Relaxed surfaces of Sr3S6Ag5 (P31m)

Miller indices refer to the conventional cell with roughly a = 7.4 Å, c = 6.9 Å. A slab's termination, or an adsorbate's site, needn't be the most stable one. Unless it was free, the lattice is the bulk crystal's, which may come from another functional.

A (0001) slab (10 Ag, 12 S and 6 Sr atoms), relaxed in r2SCAN with the first 14 atoms held:
28
Lattice="7.4163 0 0 -3.7081 6.4227 0 0 0 27.5361" pbc="T T F"
Ag 3.708 2.141 6.772
Ag 0 4.282 6.772
S 4.835 0 7.284
S 1.291 2.236 7.284
S -2.417 4.187 7.284
Sr 2.404 0 9.014
Sr -1.202 2.082 9.014
Sr 2.506 4.341 9.014
S 0 0 10.73
S 3.708 2.141 10.717
S 0 4.282 10.717
Ag 5.061 0 11.692
Ag 1.178 2.04 11.692
Ag -2.531 4.383 11.692
Ag 3.708 2.141 13.326
Ag 0 4.282 13.326
S 4.883 0 14.289
S 1.267 2.194 14.289
S -2.442 4.229 14.289
Sr 2.43 0 15.842
Sr -1.215 2.105 15.842
Sr 2.493 4.318 15.842
S 3.708 2.141 17.748
S 0 4.282 17.748
S 0 0 17.777
Ag 4.933 0 18.2
Ag 1.241 2.15 18.2
Ag -2.467 4.273 18.2

A (0001) slab with CO2H added as an adsorbate (10 Ag, 1 C, 1 H, 2 O, 12 S and 6 Sr atoms), relaxed in r2SCAN with the first 14 atoms held:
32
Lattice="7.4163 0 0 -3.7081 6.4227 0 0 0 27.5361" pbc="T T F"
Ag 4.932 0 6.857
Ag 1.242 2.152 6.857
Ag -2.466 4.271 6.857
S 0 0 7.278
S 3.708 2.141 7.309
S 0 4.282 7.309
Sr 2.423 0 9.211
Sr -1.211 2.098 9.211
Sr 2.497 4.325 9.211
S 4.871 0 10.773
S 1.273 2.204 10.773
S -2.436 4.218 10.773
Ag 3.708 2.141 11.692
Ag 0 4.282 11.692
Ag 1.182 1.99 13.327
Ag 4.881 4.388 13.331
Ag 1.319 6.411 13.354
S 3.698 6.401 14.327
S 3.628 2.08 14.378
S -0.049 4.337 14.373
Sr 6.145 2.136 15.882
Sr 2.443 4.299 15.973
Sr -1.377 6.39 16.136
O 5.616 0.047 17.331
S 1.091 2.21 17.705
S 4.818 4.111 17.688
Ag -0.247 4.087 18.516
C 5.478 0.188 18.576
Ag 3.42 2.327 18.565
H -0.171 0.866 18.782
O 6.469 0.558 19.339
S 0.247 6.379 19.389

A (0001) slab with CO2H added as an adsorbate (10 Ag, 1 C, 1 H, 2 O, 12 S and 6 Sr atoms), relaxed in r2SCAN with the first 14 atoms held:
32
Lattice="7.4163 0 0 -3.7081 6.4227 0 0 0 27.5361" pbc="T T F"
Ag 4.932 0 6.857
Ag 1.242 2.152 6.857
Ag -2.466 4.271 6.857
S 0 0 7.278
S 3.708 2.141 7.309
S 0 4.282 7.309
Sr 2.423 0 9.211
Sr -1.211 2.098 9.211
Sr 2.497 4.325 9.211
S 4.871 0 10.773
S 1.273 2.204 10.773
S -2.436 4.218 10.773
Ag 3.708 2.141 11.692
Ag 0 4.282 11.692
Ag 1.119 2.047 13.341
Ag -2.562 4.436 13.335
Ag 1.284 6.42 13.376
S 7.352 0.021 14.344
S 3.667 2.105 14.338
S -0.059 4.332 14.374
Sr 2.478 4.228 15.948
Sr 6.135 2.181 15.986
Sr 2.298 0.048 16.073
S 1.172 2.185 17.727
S 1.248 6.332 17.723
S 4.836 4.343 17.77
Ag -0.195 4.138 18.333
Ag 3.417 2.472 18.626
H 3.381 5.676 19.123
C 5.559 0.406 19.354
O 2.929 6.227 19.803
O 4.974 1.246 20.002

A (0001) slab with CO2H added as an adsorbate (10 Ag, 1 C, 1 H, 2 O, 12 S and 6 Sr atoms), relaxed in r2SCAN with the first 14 atoms held:
32
Lattice="7.4163 0 0 -3.7081 6.4227 0 0 0 27.5361" pbc="T T F"
Ag 4.932 0 6.857
Ag 1.242 2.152 6.857
Ag -2.466 4.271 6.857
S 0 0 7.278
S 3.708 2.141 7.309
S 0 4.282 7.309
Sr 2.423 0 9.211
Sr -1.211 2.098 9.211
Sr 2.497 4.325 9.211
S 4.871 0 10.773
S 1.273 2.204 10.773
S -2.436 4.218 10.773
Ag 3.708 2.141 11.692
Ag 0 4.282 11.692
Ag 5.055 0.01 13.338
Ag 1.19 2.037 13.339
Ag 4.892 4.35 13.365
S 3.714 6.405 14.32
S 3.743 2.168 14.383
S -0.045 4.258 14.362
Sr 2.465 0.041 15.968
Sr -1.126 1.993 16.02
Sr 2.399 4.321 15.982
S 4.893 0 17.681
S 1.269 2.173 17.74
S 4.891 4.304 17.941
Ag 3.704 2.075 18.225
Ag 0.136 4.26 18.41
O 4.357 5.247 19.285
C -2.228 5.408 20.313
O -1.113 4.968 20.438
H -2.736 6.028 21.062
